Relaxed point defects in La2Rh4Sb3Sn (P4mm)

Each is one defect in a periodic cell, named by the atoms that it adds and removes. Nearby atoms may have rearranged, and its site needn't be the most stable one. Unless it was free, the lattice is the bulk crystal's, which may come from another functional.

One Sb vacancy (La10Rh20Sb14Sn5, net moment 2.9 μB), relaxed in r2SCAN:
49
Lattice="-4.5998 -9.1996 0 -9.1996 4.5998 0 0 9.1996 -10.3431" pbc="T T T"
Sn -11.489 6.9 -9.071
Sn -6.906 11.506 -9.071
Sn -6.892 2.314 -8.99
Sn -6.907 6.886 -9.015
Sn -2.304 6.907 -8.996
La -9.213 0.032 -7.753
La -4.566 0.004 -7.754
La -9.232 4.602 -7.751
La -4.586 4.572 -7.746
La -9.211 9.2 -7.744
Rh -11.493 2.318 -6.486
Rh -2.302 2.28 -6.484
Rh -6.863 -2.324 -6.371
Rh -6.9 2.296 -6.365
Rh -6.93 6.926 -6.387
Sb -4.507 -2.218 -5.175
Sb -11.507 0.026 -5.188
Sb -6.897 -0.004 -5.186
Sb -4.523 2.204 -5.181
Sb -9.276 2.39 -5.18
Sb -6.907 4.605 -5.201
Sb -2.295 4.571 -5.177
Sb -9.284 6.823 -5.182
Sb -4.601 6.9 -5.185
Rh -4.597 -4.601 -3.977
Rh -9.202 0.03 -3.969
Rh -4.61 4.567 -3.974
Rh -4.625 -0.005 -3.856
Rh -9.178 4.606 -3.874
La -11.519 -2.319 -2.592
La -6.878 -2.298 -2.598
La -2.298 -2.267 -2.587
La -6.895 2.296 -2.597
La -2.304 2.27 -2.584
Sb -9.178 -4.609 -1.369
Sb -4.6 -4.596 -1.37
Sb -9.216 -0.001 -1.365
Sb -4.598 -0.009 -1.295
Sb -9.217 4.602 -1.312
Rh -11.483 -4.599 -0.07
Rh -9.187 -2.306 -0.068
Rh -4.611 -6.885 -0.035
Rh -6.889 -4.605 -0.038
Rh -2.306 -4.575 -0.037
Rh -4.598 -2.319 -0.016
Rh -6.925 -0.017 -0.04
Rh -2.304 0.01 0
Rh -9.223 2.29 -0.035
Rh -4.579 2.304 -0.023
